Relaxed surfaces of La9In4 (I4/m)

Miller indices refer to the conventional cell with roughly a = 12.9 Å, c = 5.3 Å. A slab's termination, or an adsorbate's site, needn't be the most stable one. Unless it was free, the lattice is the bulk crystal's, which may come from another functional.

A (001) slab (16 In and 36 La atoms, net moment 12.9 μB), relaxed in r2SCAN with the first 26 atoms held:
52
Lattice="12.9275 0 0 0 12.9275 0 0 0 23.5735" pbc="T T F"
La 2.52 1.26 10.464
La 7.687 1.624 10.464
La 11.668 2.52 10.464
In 5.017 3.506 10.464
In 9.421 5.017 10.464
La 1.624 5.24 10.464
La 6.464 6.464 10.464
La 11.304 7.687 10.464
In 3.506 7.91 10.464
In 7.91 9.421 10.464
La 1.26 10.408 10.464
La 5.24 11.304 10.464
La 10.408 11.668 10.464
La 0 0 13.109
La 4.84 1.224 13.109
In 9.97 1.446 13.109
In 1.446 2.957 13.109
La 7.723 3.944 13.109
La 11.704 4.84 13.109
La 3.944 5.204 13.109
La 8.984 7.723 13.109
La 1.224 8.087 13.109
La 5.204 8.984 13.109
In 11.481 9.97 13.109
In 2.957 11.481 13.109
La 8.087 11.704 13.109
La 0 0 7.513
La 4.666 1.387 7.792
La 11.54 4.666 7.792
La 1.387 8.261 7.792
La 8.261 11.54 7.792
In 9.905 1.486 7.885
In 1.486 3.023 7.885
La 7.695 3.973 7.861
La 3.973 5.233 7.861
La 8.954 7.695 7.861
La 5.233 8.954 7.861
In 11.441 9.905 7.885
In 3.023 11.441 7.885
La 2.491 1.231 15.712
La 11.696 2.491 15.712
In 4.978 3.441 15.688
In 9.486 4.978 15.688
In 3.441 7.95 15.688
In 7.95 9.486 15.688
La 1.231 10.437 15.712
La 10.437 11.696 15.712
La 7.851 1.798 15.782
La 1.798 5.077 15.782
La 11.13 7.851 15.782
La 5.077 11.13 15.782
La 6.464 6.464 16.06

A (100) slab (16 In and 36 La atoms, net moment 11.4 μB), relaxed in r2SCAN:
52
Lattice="5.289 0 0 0 25.855 0 0 0 28.5675" pbc="T T F"
La 0 25.673 7.994
La 2.644 15.646 9.128
La 0 4.551 9.222
La 2.644 2.402 9.254
In 0 9.866 9.279
La 2.644 20.714 9.417
In 0 22.765 9.43
La 2.644 7.938 9.603
La 0 17.537 9.555
La 2.644 11.67 10.066
La 2.644 24.53 10.343
In 0 14.192 10.46
In 0 1.389 10.789
In 2.644 5.091 11.187
In 2.644 18.02 11.404
La 0 7.765 11.757
La 0 20.512 11.912
La 2.644 14.556 12.665
La 0 24.643 12.743
La 0 11.729 12.778
In 2.644 22.289 12.84
In 2.644 9.606 12.866
La 0 3.98 12.96
La 2.644 1.661 13.11
La 0 16.776 13.106
La 2.644 6.529 14.172
La 2.644 19.326 14.395
La 0 9.079 15.462
La 2.644 24.194 15.457
La 0 21.875 15.608
In 2.644 3.566 15.727
In 2.644 16.249 15.702
La 0 1.212 15.825
La 0 14.126 15.789
La 2.644 11.299 15.902
La 0 5.343 16.656
La 0 18.09 16.81
In 2.644 7.835 17.164
In 2.644 20.764 17.381
In 0 24.466 17.779
In 0 11.663 18.107
La 2.644 1.325 18.225
La 2.644 14.185 18.502
La 0 8.318 19.013
La 2.644 17.917 18.964
In 0 3.09 19.137
La 2.644 5.141 19.151
In 0 15.989 19.289
La 0 21.304 19.346
La 2.644 23.453 19.313
La 2.644 10.209 19.439
La 0 0.182 20.574

A (321) slab (16 In and 36 La atoms, net moment 4 μB), relaxed in r2SCAN:
52
Lattice="9.516 0 0 -3.6745 15.649 0 0 0 25.6247" pbc="T T F"
La 0.834 7.001 8.01
La 3.818 1.431 8.065
In 3.481 4.776 8.078
In -0.42 13.475 8.101
La 1.243 10.528 8.158
La 0.489 3.23 8.274
La 2.698 14.241 8.42
La 6.149 11.839 8.471
La 6.729 5.202 8.639
In -1.836 8.915 8.562
La 4.525 7.943 8.715
In 7.093 1.838 8.792
La -3.116 15.115 8.968
In 2.118 8.774 10.845
La -0.556 11.26 10.81
In 1.72 1.794 10.949
La 2.393 5.419 11.063
La 4.871 2.714 11.225
La -0.876 7.409 11.303
La 0.125 14.69 11.271
La 3.154 12.004 11.38
La 7.896 0.192 11.508
La 5.428 9.434 11.64
In 6.29 13.062 11.61
In 5.658 6.077 11.699
La 8.608 3.581 11.907
La -2.032 15.346 13.718
In 0.918 12.85 13.926
In 0.287 5.865 14.014
La 1.148 9.493 13.985
La 2.355 3.085 14.117
La 3.422 6.923 14.245
La -2.064 11.518 14.321
La 5.38 0.564 14.399
La 6.451 4.237 14.354
La 4.184 13.508 14.562
In 8.531 1.483 14.675
La 7.132 7.667 14.815
In 4.459 10.153 14.78
La 0.176 3.812 16.657
In 3.158 1.439 16.833
La 2.052 10.984 16.909
La -0.152 13.725 16.986
In -1.103 10.012 17.063
La 3.878 4.686 17.205
La 0.427 7.087 17.153
La 0.246 0.048 17.35
In 6.996 5.452 17.523
La 5.333 8.398 17.466
In 3.096 14.151 17.547
La 6.433 1.846 17.559
La 5.743 11.926 17.615

A (101) slab (12 In and 27 La atoms, net moment 9.9 μB), relaxed in r2SCAN:
39
Lattice="9.516 0 0 0.7349 9.4875 0 0 0 29.3714" pbc="T T F"
La 8.27 5.746 8.044
La 3.872 8.936 8.019
La 1.762 3.112 8.469
In 6.989 8.643 8.789
La 5.418 2.565 9.286
In 1.785 6.391 9.261
La 9.352 0.003 9.529
In 8.485 3.195 10.233
La 4.935 6.475 10.224
In 2.822 0.876 10.856
La 8.64 6.357 11.364
La 2.612 4.017 11.778
La 6.086 0.379 11.857
La 2.55 7.801 12.609
La 6.399 4.153 12.895
La 9.598 1.815 13.061
In 5.752 7.285 13.602
La 3.924 1.329 14.108
In 9.821 5.047 14.158
La 8.781 8.127 14.686
In 7.006 1.72 15.213
La 3.387 5.438 15.264
In 2.295 8.969 15.769
La 7.229 4.951 16.311
La 0.912 2.614 16.477
La 5.496 8.453 16.763
La 1.225 6.387 17.514
La 4.699 2.749 17.594
La 8.187 0.41 18.007
In 4.489 5.89 18.516
La 2.376 0.291 19.148
In 8.342 3.572 19.138
La 7.475 6.764 19.843
In 5.526 0.376 20.111
La 1.893 4.202 20.085
In 1.057 7.612 20.583
La 5.549 3.655 20.902
La 8.557 1.02 21.328
La 4.175 7.319 21.352

A (110) slab (8 In and 18 La atoms, net moment 5 μB), relaxed in r2SCAN with the first 11 atoms held:
26
Lattice="5.289 0 0 2.6445 9.1411 0 0 0 32.7484" pbc="T T F"
La 2.644 0 12.673
La 2.644 6.469 13.564
In 2.644 3.114 13.742
La 5.289 4.853 15.231
La 5.289 0.891 15.346
In 5.289 8.073 15.787
La 2.644 2.557 16.961
La 2.644 6.584 17.527
In 5.289 1.068 18.701
La 5.289 8.25 19.142
La 5.289 4.288 19.257
La 5.289 2.47 7.98
La 5.289 6.717 8.396
In 2.644 1.082 9.443
La 2.644 4.408 10.003
La 2.644 8.191 10.189
In 5.289 6.027 11.565
La 5.289 2.651 11.753
In 2.644 5.831 20.678
La 2.644 2.479 21.019
La 2.644 8.919 21.751
La 5.289 6.239 22.894
In 5.289 2.77 23.211
La 2.644 4.586 23.817
La 2.644 0.715 24.437
In 2.644 7.704 24.646

A (130) slab (12 In and 27 La atoms, net moment 8.9 μB), relaxed in r2SCAN:
39
Lattice="5.289 0 0 2.6445 20.4402 0 0 0 27.3776" pbc="T T F"
La 2.644 8.291 8.213
In 5.289 6.266 8.382
In 5.289 10.428 8.61
La 2.644 4.354 8.679
La 5.289 13.729 9.335
La 5.289 0.651 9.534
La 2.644 16.575 9.493
La 5.289 19.272 10.048
La 2.644 11.136 10.501
In 2.644 2 11.022
La 5.289 4.371 11.101
La 5.289 8.565 11.245
In 2.644 6.518 11.368
In 2.644 14.14 11.725
In 2.644 18.631 11.971
La 5.289 16.081 12.31
La 5.289 12.252 12.886
La 5.289 1.455 13.014
La 5.289 19.742 13.649
La 2.644 4.088 13.689
La 2.644 8.874 13.728
La 5.289 6.721 14.364
La 2.644 16.364 14.492
La 2.644 12.535 15.068
In 5.289 9.985 15.406
In 5.289 14.476 15.652
In 2.644 1.658 16.01
La 2.644 20.052 16.133
La 5.289 3.805 16.277
In 2.644 6.176 16.355
La 5.289 17.48 16.877
La 2.644 9.344 17.329
La 5.289 7.525 17.843
La 5.289 12.041 17.885
La 2.644 14.888 18.042
La 2.644 3.822 18.699
In 2.644 18.189 18.768
In 5.289 1.91 18.996
La 5.289 20.325 19.165

A (310) slab (12 In and 27 La atoms, net moment 4.6 μB), relaxed in r2SCAN:
39
Lattice="5.289 0 0 2.6445 20.4402 0 0 0 28.0083" pbc="T T F"
La 2.644 18.382 7.887
La 2.644 14.745 7.966
La 2.644 0.145 8.836
In 5.289 16.778 8.845
In 2.644 11.757 9.588
La 2.644 8.402 9.747
La 5.289 2.972 10.087
In 2.644 5.008 10.249
La 5.289 13.666 10.222
In 2.644 20.105 10.723
La 2.644 16.217 11.184
La 5.289 6.313 11.753
La 5.289 10.234 11.875
La 5.289 18.402 11.971
La 2.644 2.115 12.052
La 2.644 12.164 12.84
In 2.644 8.568 12.978
In 5.289 3.342 13.635
La 5.289 14.941 13.789
La 0 0 14.004
La 2.644 5.499 14.22
In 2.644 17.098 14.373
In 5.289 11.872 15.03
La 5.289 8.276 15.168
La 2.644 2.038 16.038
La 5.289 18.325 15.956
La 2.644 10.206 16.134
La 2.644 14.127 16.255
La 5.289 4.223 16.824
In 5.289 0.336 17.286
La 2.644 6.774 17.786
In 5.289 15.432 17.759
La 2.644 17.468 17.922
La 5.289 12.038 18.261
In 5.289 8.683 18.42
In 2.644 3.662 19.163
La 5.289 20.295 19.172
La 5.289 5.695 20.043
La 5.289 2.058 20.122

A (150) slab (20 In and 45 La atoms, net moment 14.2 μB), relaxed in r2SCAN with the first 26 atoms held:
65
Lattice="5.289 0 0 2.6445 32.9588 0 0 0 29.3907" pbc="T T F"
La 5.289 2.353 12.687
In 2.644 15.131 12.891
La 2.644 0.084 13.177
La 2.644 26.094 13.245
In 5.289 23.355 13.347
La 2.644 30.173 13.343
La 2.644 5.071 13.428
La 5.289 12.927 13.512
In 2.644 19.745 13.509
La 5.289 17.006 13.61
La 2.644 10.057 13.678
In 5.289 27.969 13.965
La 5.289 7.788 14.169
La 2.644 22.635 15.222
In 2.644 2.454 15.426
La 5.289 20.367 15.712
La 2.644 13.418 15.78
In 5.289 10.678 15.882
La 2.644 17.496 15.878
La 5.289 0.251 16.047
In 2.644 7.069 16.044
La 5.289 25.353 15.963
La 5.289 4.329 16.146
La 5.289 30.339 16.214
In 5.289 15.293 16.5
La 2.644 28.071 16.704
In 5.288 7.659 8.351
La 2.644 9.767 8.358
La 2.645 30.328 8.429
La 2.642 5.678 8.479
La 5.291 2.219 8.874
In 5.289 12.073 8.925
La 2.652 0.082 9.238
La 5.289 15.165 10.407
In 2.642 27.715 10.366
In 2.647 3.107 10.684
La 2.645 12.597 10.81
La 5.289 5.453 10.909
La 2.645 17.849 10.891
In 2.649 32.342 10.944
La 5.288 25.752 11.045
La 5.285 29.604 10.983
La 5.29 9.707 11.1
In 2.646 7.642 11.321
La 2.646 22.556 11.404
La 5.289 20.478 11.752
La 2.645 9.936 17.634
La 5.288 7.875 18.002
In 5.289 22.767 18.074
La 2.641 4.674 18.322
La 2.644 20.69 18.28
La 2.632 0.858 18.391
La 2.643 24.952 18.446
La 5.289 12.571 18.496
La 5.289 17.819 18.581
In 2.642 31.116 18.562
In 5.289 27.298 18.656
In 5.283 2.751 18.955
La 2.644 15.255 18.988
La 5.287 30.235 20.131
La 2.645 28.068 20.416
In 2.644 18.341 20.476
La 5.287 24.735 20.903
La 5.289 20.639 21.039
In 2.644 22.764 21.01

A (301) slab (16 In and 36 La atoms, net moment 2.2 μB), relaxed in r2SCAN:
52
Lattice="12.1037 0 0 5.2001 10.9298 0 0 0 27.9047" pbc="T T F"
In 6.351 7.739 8.037
In 5.726 2.196 8.128
La 9.112 10.273 8.245
La 8.256 4.368 8.284
La 14.927 7.736 8.605
La 5.225 10.762 8.643
La 12.293 5.888 8.763
La 2.408 2.866 9.096
La 8.435 0.627 9.488
In 11.055 2.955 9.718
In 11.687 8.885 9.846
La 5.676 4.995 9.87
La 8.672 7.475 10.212
In 7.499 10.883 11.037
In 14.728 5.631 11.162
La 5.326 1.461 11.269
La 5.52 8.251 11.565
La 11.467 5.641 11.971
La 8.496 3.769 12.093
La 13.877 8.686 12.259
La 11.091 0.903 12.379
La 1.948 2.698 12.849
La 10.091 9.346 12.851
In 7.821 0.732 13.338
In 7.997 6.703 13.365
La 4.873 5.315 13.565
La 7.231 9.976 14.34
In 4.107 8.587 14.539
In 11.187 3.628 14.567
La 4.955 1.663 15.056
La 14.116 5.944 15.054
La 7.917 3.457 15.525
La 10.33 6.604 15.645
La 10.511 0.591 15.811
La 12.741 9.649 15.933
La 6.584 7.039 16.339
La 1.578 2.9 16.636
In 9.479 9.659 16.743
In 4.605 4.407 16.867
La 15.536 7.815 17.692
La 6.428 10.296 18.035
In 12.521 6.406 18.059
In 7.953 1.405 18.187
La 10.573 3.734 18.417
La 4.495 1.494 18.809
La 11.914 9.403 19.142
La 6.879 4.528 19.262
La 9.281 7.554 19.3
La 15.951 10.922 19.621
La 2.992 5.017 19.659
In 1.177 2.165 19.777
In 5.753 7.551 19.868

A (120) slab (16 In and 36 La atoms, net moment 13.8 μB), relaxed in r2SCAN with the first 20 atoms held:
52
Lattice="5.289 0 0 0 28.9067 0 0 0 26.4524" pbc="T T F"
In 0 21.127 11.506
La 2.644 23.126 11.707
La 0 0.074 11.781
La 2.644 2.891 11.781
La 0 5.708 11.781
La 2.644 11.563 11.854
In 0 13.561 12.055
In 0 8.947 12.673
La 2.644 19.165 12.686
La 2.644 26.921 12.851
La 0 16.439 13.601
In 2.644 5.507 13.779
La 0 24.196 13.766
In 2.644 0.892 14.397
La 0 2.891 14.598
La 2.644 8.746 14.672
La 0 11.563 14.672
La 2.644 14.38 14.671
La 0 20.235 14.745
In 2.644 22.233 14.946
La 0 6.766 8.308
La 0 27.656 8.275
In 2.644 17.041 8.392
La 0 14.496 8.65
In 2.644 12.464 8.747
La 0 23.211 8.854
La 0 2.751 9
La 2.644 20.433 9.09
La 2.644 25.977 9.122
In 2.644 4.992 9.238
In 2.644 0.375 9.541
La 0 10.662 9.754
La 0 18.098 10.134
La 2.644 8.049 10.628
In 0 25.68 10.953
La 2.644 15.499 11.154
La 0 27.861 15.298
In 2.644 17.68 15.499
La 0 6.404 15.824
La 2.644 25.262 16.318
La 2.644 3.791 16.698
In 0 14.079 16.911
In 0 9.461 17.214
La 0 17.383 17.33
La 0 22.927 17.362
La 2.644 11.703 17.452
La 2.644 20.149 17.598
In 0 1.99 17.706
La 2.644 28.864 17.803
La 2.644 7.688 18.144
In 0 26.319 18.061
La 2.644 15.704 18.177

A (211) slab (12 In and 27 La atoms, net moment 6.2 μB), relaxed in r2SCAN with the first 13 atoms held:
39
Lattice="9.516 0 0 -2.2047 11.9012 0 0 0 26.8077" pbc="T T F"
La 1.097 10.066 11.722
La 7.19 8.063 12.103
La 0 0 12.533
In 2.991 1.375 12.513
In 4.32 10.526 12.552
La 0.121 3.838 12.963
La 6.214 1.835 13.343
La 3.927 4.455 13.882
In 7.02 5.455 14.213
La 0.987 7.002 14.235
La 4.855 8.153 14.732
In -1.178 9.7 14.755
La 1.914 10.7 15.085
La 2.458 7.045 8.056
La -0.876 4.946 8.443
La -0.92 8.601 8.551
In 2.054 10.206 8.626
In 5.716 7.083 8.797
La 1.646 0.477 9.173
La 5.328 10.421 9.364
La 5.348 1.102 10.076
In 8.502 2.131 10.209
La 2.61 3.899 10.329
La 6.486 4.771 10.903
In 0.367 6.574 10.866
La 3.498 7.31 11.439
La 1.875 1.465 15.646
La 5.688 11.316 15.807
In 5.123 1.932 16.444
La 8.164 3.329 16.556
In 1.663 4.744 16.592
La 8.176 7.121 16.842
La 4.98 5.198 17.243
La 2.424 7.903 17.609
In 5.578 8.725 18.05
La -0.729 10.202 18.102
In 9.124 0.869 18.497
La 2.559 2.23 18.613
La 3.732 11.552 18.583

A (231) slab (16 In and 36 La atoms, net moment 9.4 μB), relaxed in r2SCAN with the first 23 atoms held:
52
Lattice="9.516 0 0 3.6745 15.649 0 0 0 26.8973" pbc="T T F"
La 9.264 9.598 11.101
La 7.684 3.185 11.368
In 6.525 0.078 11.547
La 7.793 13.188 11.554
In 4.461 4.046 11.769
La 6.867 6.585 11.762
La 3.302 0.939 11.947
La 5.396 10.175 12.214
La 3.061 7.546 12.312
In 4.701 13.589 12.528
La 1.47 4.124 13.142
In 11.429 10.307 13.756
La 9.395 0.702 13.972
La 10.734 13.721 14.069
La 9.153 7.309 14.336
La 5.589 1.663 14.521
In 7.995 4.202 14.514
In 5.931 8.169 14.737
La 8.337 10.708 14.73
La 4.772 5.062 14.915
La 6.866 14.299 15.182
La 4.53 11.67 15.28
In 2.496 2.064 15.496
In 8.108 2.041 8.105
La 10.255 8.477 8.191
La 7.701 5.408 8.269
La 9.73 14.666 8.436
La 6.467 8.872 8.699
In 8.557 11.512 8.657
In 6.655 15.568 8.845
La 5.053 2.461 8.857
La 5.366 12.486 8.89
La 1.532 3.196 9.24
La 3.848 6.131 9.327
In 3.392 9.562 9.53
La 13.163 15.554 10.117
In 10.006 6.148 10.617
La 11.614 12.207 10.913
La 3.038 8.501 16.316
In 12.748 14.37 16.72
La 8.426 2.144 16.99
La 1.328 4.927 16.975
La 10.447 11.373 17.224
La 7.244 5.767 17.397
In 9.511 8.154 17.454
La 9.658 14.866 17.613
In 7.212 12.372 17.789
La 6.452 9.129 17.887
La 4.709 2.756 17.981
La 2.171 0.006 18.055
In 4.195 6.171 18.19
La 4.183 12.151 18.801

A (121) slab (24 In and 54 La atoms, net moment 6.6 μB), relaxed in r2SCAN with the first 32 atoms held:
78
Lattice="12.1037 0 0 -3.4667 18.7135 0 0 0 27.4463" pbc="T T F"
La 8.352 0.923 11.722
La 6.619 10.28 11.722
La 0 0 11.772
La 2.018 8.434 11.822
La -1.733 9.357 11.772
La 0.285 17.791 11.822
La 4.972 6.606 12.383
La 3.238 15.962 12.383
La 8.439 4.81 12.494
La 6.706 14.167 12.494
In 11.297 2.893 13.121
In 9.563 12.249 13.121
In 8.019 7.877 13.538
In 6.285 17.234 13.538
La 2.406 2.309 13.723
La -0.673 6.195 13.723
La 0.673 11.666 13.723
La -2.406 15.552 13.723
In 5.818 0.627 13.908
In 4.085 9.984 13.908
In 2.54 5.612 14.326
In 0.807 14.968 14.326
La 5.398 3.694 14.952
La 3.665 13.051 14.952
La 8.866 1.898 15.063
La 7.132 11.255 15.063
La 11.819 0.07 15.625
La 10.085 9.427 15.625
La 5.485 7.581 15.724
La 1.733 8.504 15.674
La 3.752 16.938 15.724
La 0 17.861 15.674
La 8.519 0.448 8.117
La 5.342 1.468 8.331
La 3.777 10.763 8.399
La 1.26 7.98 8.616
La -0.552 17.41 8.589
La 4.586 4.607 9.036
La 2.927 13.956 9.013
In 7.822 3.456 9.325
In 4.497 7.861 9.417
In 6.054 12.856 9.428
In 2.758 17.278 9.393
La 7.818 6.876 9.831
La 6.255 16.227 9.818
In 2.492 1.746 9.943
La 11.116 3.255 9.855
In 0.82 11.057 9.903
La 9.316 12.61 9.854
In -0.989 6.516 10.349
In -2.607 15.852 10.395
La 1.571 4.601 11.315
La -0.104 13.909 11.305
La 5.326 3.01 11.499
La 3.556 12.361 11.539
La 8.511 5.494 15.948
La 6.814 14.857 15.907
La 0.163 3.903 16.131
La -1.629 13.309 16.141
In 2.723 1.989 17.097
In 0.874 11.366 17.052
In -0.759 6.758 17.503
In -2.554 16.161 17.543
La 6.019 1.628 17.615
La 2.721 5.249 17.591
La 4.116 10.99 17.628
La 1.054 14.608 17.593
In 9.34 0.643 18.029
In 4.316 14.362 18.018
In 6.015 5.049 18.122
In 7.612 9.94 18.053
La 9.251 3.897 18.411
La 7.444 13.261 18.433
La 0.473 0.524 18.83
La -1.181 9.808 18.857
La 6.593 16.454 19.047
La 8.495 7.036 19.115
La 5.318 8.056 19.329

A (210) slab (16 In and 36 La atoms, net moment 7.1 μB), relaxed in r2SCAN with the first 22 atoms held:
52
Lattice="5.289 0 0 0 28.9067 0 0 0 26.7126" pbc="T T F"
La 2.644 19.034 11.274
In 0 0.029 11.51
La 0 25.125 11.543
In 2.644 5.38 11.882
La 2.644 8.672 11.911
In 2.644 11.964 11.94
In 0 17.315 12.312
La 0 21.126 12.279
La 2.644 27.216 12.548
La 0 14.085 12.802
La 2.644 2.254 13.111
La 0 6.418 13.601
La 2.644 23.494 13.91
La 0 10.362 14.165
La 2.644 16.453 14.433
In 2.644 20.264 14.4
La 0 0 14.802
In 0 3.292 14.831
In 0 25.615 14.773
In 2.644 8.643 15.203
La 2.644 12.454 15.17
La 0 18.544 15.439
La 0 24.045 8.066
La 0 27.635 8.494
La 2.644 12.192 8.552
La 2.644 5.193 8.704
In 2.644 8.801 8.702
In 0 14.089 8.963
La 0 17.474 9.023
In 0 20.835 9.091
In 2.644 25.927 9.225
La 2.644 0.812 9.601
La 0 7.037 9.707
La 0 10.863 10.039
La 2.644 22.695 10.152
La 2.644 15.196 10.608
La 0 3.372 11.012
La 2.644 5.3 15.7
La 0 22.383 16.104
La 0 14.883 16.56
La 2.644 26.716 16.674
La 2.644 1.635 17.005
La 0 7.86 17.112
In 0 11.652 17.487
In 2.644 16.744 17.621
La 2.644 20.105 17.69
In 2.644 23.49 17.75
La 0 3.479 18.009
In 0 28.778 18.011
La 2.644 9.944 18.219
La 0 25.387 18.161
La 2.644 13.534 18.647

A (110) slab (16 In and 36 La atoms, net moment 3.5 μB), relaxed in r2SCAN:
52
Lattice="9.516 0 0 -2.9396 10.1613 0 0 0 34.488" pbc="T T F"
La 2.443 0.704 8.202
La 6.447 1.929 8.646
In 0.209 2.734 9.527
In -0.959 8.047 9.691
La 7.167 5.019 9.983
La 5.674 9.65 9.976
La 2.121 8.893 10.09
La 3.383 3.714 10.231
In 4.343 6.732 11.423
In 5.77 1.688 11.709
La 1.11 5.831 11.672
La 2.501 0.735 11.871
La -0.711 2.569 12.657
La -2.181 7.598 12.716
La 5.516 4.4 13.539
La 4.058 9.381 13.544
In 2.262 3.48 13.727
In 0.842 8.448 13.739
La 4.694 1.366 15.113
La -0.58 5.353 15.339
La 3.168 6.429 15.273
La 0.819 0.226 15.375
In 7.776 2.271 15.772
In 6.27 7.297 15.805
La 1.736 3.209 16.941
La 0.252 8.379 16.966
La 5.59 4.323 17.522
La 4.105 9.492 17.547
In 1.005 0.269 18.716
In -0.428 5.404 18.683
La 7.962 2.315 19.113
La 6.421 7.348 19.149
La 2.673 6.273 19.215
La 4.087 1.175 19.375
In 5 4.253 20.749
In 3.58 9.222 20.761
La 1.783 3.321 20.944
La 0.325 8.302 20.949
La 8.022 5.104 21.772
La 6.552 10.133 21.831
La 6.28 1.805 22.617
In 3.011 0.852 22.779
La 4.732 6.871 22.816
In 1.499 5.97 23.065
La 2.458 8.988 24.257
La 3.72 3.808 24.398
La 0.167 3.052 24.512
La -1.326 7.682 24.505
In 6.8 4.654 24.797
In 5.632 9.967 24.961
La 2.334 0.611 25.842
La 6.338 1.836 26.286
